Relaxed surfaces of Hf2TiN (P63/mmc)

Miller indices refer to the conventional cell with roughly a = 3.2 Å, c = 15.1 Å. A slab's termination, or an adsorbate's site, needn't be the most stable one. Unless it was free, the lattice is the bulk crystal's, which may come from another functional.

A (10-10) slab with H added as an adsorbate (HHf32N16Ti16), relaxed in r2SCAN with the first 32 atoms held:
65
Lattice="6.312 0 0 0 14.9946 0 0 0 26.8438" pbc="T T F"
Ti 1.578 11.246 6.536
Ti 4.734 11.246 6.536
Hf 0 8.752 7.217
Hf 3.156 8.752 7.217
Hf 0 13.74 7.217
Hf 3.156 13.74 7.217
N 1.578 0.053 8.007
N 4.734 0.053 8.007
N 1.578 7.444 8.007
N 4.734 7.444 8.007
Ti 0 11.246 8.806
Ti 3.156 11.246 8.806
Hf 0 1.266 9
Hf 3.156 1.266 9
Hf 0 6.232 9
Hf 3.156 6.232 9
Hf 1.578 8.873 9.878
Hf 4.734 8.873 9.878
Hf 1.578 13.619 9.878
Hf 4.734 13.619 9.878
Ti 1.578 3.749 10.194
Ti 4.734 3.749 10.194
N 0 0.011 10.766
N 3.156 0.011 10.766
N 0 7.486 10.766
N 3.156 7.486 10.766
Hf 1.578 1.314 11.724
Hf 4.734 1.314 11.724
Hf 1.578 6.183 11.724
Hf 4.734 6.183 11.724
Ti 1.578 11.246 11.675
Ti 4.734 11.246 11.675
Hf 3.157 8.813 12.612
Hf 6.311 8.813 12.612
Hf 0.002 13.679 12.621
Hf 3.154 13.679 12.621
Ti 0.004 3.751 12.664
Ti 3.152 3.751 12.664
N 1.578 7.516 13.58
N 4.734 7.51 13.572
N 1.578 14.992 13.579
N 4.734 14.991 13.575
Ti 0.032 11.242 14.166
Ti 3.124 11.242 14.166
Hf 3.157 1.386 14.469
Hf 6.311 1.386 14.469
Hf 0.001 6.125 14.467
Hf 3.155 6.125 14.467
Hf 1.578 8.777 15.33
Hf 4.734 8.751 15.335
Hf 1.578 13.785 15.345
Hf 4.734 13.752 15.345
H 1.578 10.934 15.365
Ti 1.578 3.767 15.542
Ti 4.734 3.757 15.522
N 0.003 7.56 16.322
N 3.153 7.56 16.322
N 3.16 14.959 16.337
N 6.308 14.959 16.337
Hf 1.578 1.28 17.136
Hf 4.734 1.273 17.136
Hf 4.734 6.245 17.129
Hf 1.578 6.261 17.13
Ti 3.177 3.766 17.803
Ti 6.291 3.766 17.803

A (10-10) slab with H added as an adsorbate (HHf32N16Ti16), relaxed in r2SCAN with the first 32 atoms held:
65
Lattice="6.312 0 0 0 14.9946 0 0 0 26.8438" pbc="T T F"
Ti 1.578 11.246 6.536
Ti 4.734 11.246 6.536
Hf 0 8.752 7.217
Hf 3.156 8.752 7.217
Hf 0 13.74 7.217
Hf 3.156 13.74 7.217
N 1.578 0.053 8.007
N 4.734 0.053 8.007
N 1.578 7.444 8.007
N 4.734 7.444 8.007
Ti 0 11.246 8.806
Ti 3.156 11.246 8.806
Hf 0 1.266 9
Hf 3.156 1.266 9
Hf 0 6.232 9
Hf 3.156 6.232 9
Hf 1.578 8.873 9.878
Hf 4.734 8.873 9.878
Hf 1.578 13.619 9.878
Hf 4.734 13.619 9.878
Ti 1.578 3.749 10.194
Ti 4.734 3.749 10.194
N 0 0.011 10.766
N 3.156 0.011 10.766
N 0 7.486 10.766
N 3.156 7.486 10.766
Hf 1.578 1.314 11.724
Hf 4.734 1.314 11.724
Hf 1.578 6.183 11.724
Hf 4.734 6.183 11.724
Ti 1.578 11.246 11.675
Ti 4.734 11.246 11.675
Hf 0 8.813 12.616
Hf 3.156 8.813 12.616
Hf 0 13.679 12.616
Hf 3.156 13.679 12.616
Ti 0.003 3.749 12.666
Ti 3.153 3.749 12.666
N 1.578 7.514 13.583
N 4.734 7.506 13.572
N 1.578 14.978 13.583
N 4.734 14.985 13.572
Ti 0.025 11.246 14.157
Ti 3.134 11.246 14.158
Hf 0.001 1.374 14.467
Hf 3.154 1.374 14.467
Hf 0.001 6.123 14.467
Hf 3.154 6.123 14.467
Hf 4.734 8.748 15.338
Hf 1.578 8.76 15.337
Hf 1.578 13.732 15.337
Hf 4.734 13.744 15.338
H 1.578 11.246 15.379
Ti 1.578 3.749 15.543
Ti 4.734 3.749 15.512
N 0.001 7.553 16.329
N 3.154 7.554 16.329
N 0.001 14.938 16.329
N 3.154 14.938 16.329
Hf 1.578 1.253 17.129
Hf 4.734 1.262 17.13
Hf 1.578 6.245 17.129
Hf 4.734 6.236 17.13
Ti 3.19 3.749 17.798
Ti 6.277 3.749 17.798

A (10-10) slab with H added as an adsorbate (HHf32N16Ti16), relaxed in r2SCAN with the first 32 atoms held:
65
Lattice="6.312 0 0 0 14.9946 0 0 0 26.8438" pbc="T T F"
Ti 1.578 11.246 6.536
Ti 4.734 11.246 6.536
Hf 0 8.752 7.217
Hf 3.156 8.752 7.217
Hf 0 13.74 7.217
Hf 3.156 13.74 7.217
N 1.578 0.053 8.007
N 4.734 0.053 8.007
N 1.578 7.444 8.007
N 4.734 7.444 8.007
Ti 0 11.246 8.806
Ti 3.156 11.246 8.806
Hf 0 1.266 9
Hf 3.156 1.266 9
Hf 0 6.232 9
Hf 3.156 6.232 9
Hf 1.578 8.873 9.878
Hf 4.734 8.873 9.878
Hf 1.578 13.619 9.878
Hf 4.734 13.619 9.878
Ti 1.578 3.749 10.194
Ti 4.734 3.749 10.194
N 0 0.011 10.766
N 3.156 0.011 10.766
N 0 7.486 10.766
N 3.156 7.486 10.766
Hf 1.578 1.314 11.724
Hf 4.734 1.314 11.724
Hf 1.578 6.183 11.724
Hf 4.734 6.183 11.724
Ti 1.578 11.246 11.675
Ti 4.734 11.246 11.675
Hf 0.002 8.815 12.619
Hf 3.154 8.815 12.619
Hf 0.002 13.679 12.624
Hf 3.154 13.679 12.624
Ti 3.181 3.747 12.66
Ti 6.287 3.747 12.66
N 1.578 7.515 13.577
N 4.734 7.522 13.577
N 1.578 14.983 13.581
N 4.734 14.978 13.576
Ti 0.007 11.244 14.156
Ti 3.149 11.244 14.156
Hf 3.161 1.368 14.463
Hf 6.307 1.368 14.463
Hf 3.158 6.134 14.457
Hf 6.31 6.134 14.457
Hf 4.734 8.779 15.338
Hf 4.734 13.726 15.348
Ti 1.578 3.731 15.381
Hf 1.578 8.755 15.357
Hf 1.578 13.747 15.359
Ti 4.734 3.794 15.476
N 3.16 7.536 16.333
N 6.308 7.536 16.333
N 0 14.945 16.334
N 3.156 14.945 16.334
Hf 4.734 1.285 17.09
Hf 1.578 6.176 17.101
Hf 4.734 6.259 17.136
Hf 1.578 1.3 17.165
Ti 0.115 3.702 17.746
Ti 3.041 3.702 17.746
H 1.578 2.756 18.658

A (10-10) slab with S added as an adsorbate (Hf32N16STi16), relaxed in r2SCAN with the first 32 atoms held:
65
Lattice="6.312 0 0 0 14.9946 0 0 0 26.8438" pbc="T T F"
Ti 1.578 11.246 6.536
Ti 4.734 11.246 6.536
Hf 0 8.752 7.217
Hf 3.156 8.752 7.217
Hf 0 13.74 7.217
Hf 3.156 13.74 7.217
N 1.578 0.053 8.007
N 4.734 0.053 8.007
N 1.578 7.444 8.007
N 4.734 7.444 8.007
Ti 0 11.246 8.806
Ti 3.156 11.246 8.806
Hf 0 1.266 9
Hf 3.156 1.266 9
Hf 0 6.232 9
Hf 3.156 6.232 9
Hf 1.578 8.873 9.878
Hf 4.734 8.873 9.878
Hf 1.578 13.619 9.878
Hf 4.734 13.619 9.878
Ti 1.578 3.749 10.194
Ti 4.734 3.749 10.194
N 0 0.011 10.766
N 3.156 0.011 10.766
N 0 7.486 10.766
N 3.156 7.486 10.766
Hf 1.578 1.314 11.724
Hf 4.734 1.314 11.724
Hf 1.578 6.183 11.724
Hf 4.734 6.183 11.724
Ti 1.578 11.246 11.675
Ti 4.734 11.246 11.675
Hf 0 8.807 12.626
Hf 3.156 8.807 12.626
Hf 0 13.685 12.626
Hf 3.156 13.685 12.626
Ti 3.168 3.749 12.663
Ti 6.301 3.749 12.663
N 1.578 7.5 13.581
N 4.734 7.5 13.588
N 1.578 14.992 13.581
N 4.734 14.992 13.588
Ti 0.086 11.246 14.201
Ti 3.071 11.246 14.201
Hf 3.162 1.387 14.465
Hf 6.306 1.387 14.465
Hf 3.162 6.111 14.465
Hf 6.306 6.11 14.465
Hf 1.578 8.725 15.337
Hf 1.578 13.767 15.338
Hf 4.734 8.776 15.359
Hf 4.734 13.716 15.359
Ti 1.578 3.748 15.518
Ti 4.734 3.749 15.58
S 4.735 11.246 16.029
N 3.162 7.533 16.335
N 6.306 7.533 16.335
N 3.163 14.959 16.336
N 6.306 14.959 16.335
Hf 1.578 1.275 17.135
Hf 4.734 1.257 17.133
Hf 1.578 6.223 17.135
Hf 4.734 6.241 17.133
Ti 0.073 3.749 17.827
Ti 3.082 3.749 17.827

A (10-10) slab with S added as an adsorbate (Hf32N16STi16), relaxed in r2SCAN with the first 32 atoms held:
65
Lattice="6.312 0 0 0 14.9946 0 0 0 26.8438" pbc="T T F"
Ti 1.578 11.246 6.536
Ti 4.734 11.246 6.536
Hf 0 8.752 7.217
Hf 3.156 8.752 7.217
Hf 0 13.74 7.217
Hf 3.156 13.74 7.217
N 1.578 0.053 8.007
N 4.734 0.053 8.007
N 1.578 7.444 8.007
N 4.734 7.444 8.007
Ti 0 11.246 8.806
Ti 3.156 11.246 8.806
Hf 0 1.266 9
Hf 3.156 1.266 9
Hf 0 6.232 9
Hf 3.156 6.232 9
Hf 1.578 8.873 9.878
Hf 4.734 8.873 9.878
Hf 1.578 13.619 9.878
Hf 4.734 13.619 9.878
Ti 1.578 3.749 10.194
Ti 4.734 3.749 10.194
N 0 0.011 10.766
N 3.156 0.011 10.766
N 0 7.486 10.766
N 3.156 7.486 10.766
Hf 1.578 1.314 11.724
Hf 4.734 1.314 11.724
Hf 1.578 6.183 11.724
Hf 4.734 6.183 11.724
Ti 1.578 11.246 11.675
Ti 4.734 11.246 11.675
Ti 0.001 3.749 12.624
Hf 0 8.811 12.62
Hf 3.156 8.816 12.615
Hf 0 13.685 12.618
Hf 3.156 13.675 12.613
Ti 3.155 3.746 12.705
N 1.568 7.516 13.575
N 4.744 7.515 13.576
N 1.569 14.974 13.582
N 4.743 14.974 13.582
Ti 3.157 11.241 14.144
Ti 6.311 11.247 14.147
Hf 3.156 1.322 14.459
Hf 0 1.387 14.489
Hf 0 6.102 14.48
Hf 3.156 6.164 14.453
Hf 1.574 8.773 15.342
Hf 4.738 8.772 15.343
Hf 1.577 13.701 15.333
Hf 4.735 13.701 15.334
Ti 1.685 3.741 15.442
Ti 4.628 3.742 15.442
N 0 7.553 16.327
N 3.156 7.563 16.332
N 0 14.928 16.301
N 3.155 14.917 16.327
Hf 1.585 6.241 17.123
Hf 4.728 6.24 17.124
Hf 1.584 1.209 17.167
Hf 4.727 1.211 17.167
Ti 0 3.779 17.618
Ti 3.156 3.746 17.779
S 6.311 1.896 19.075
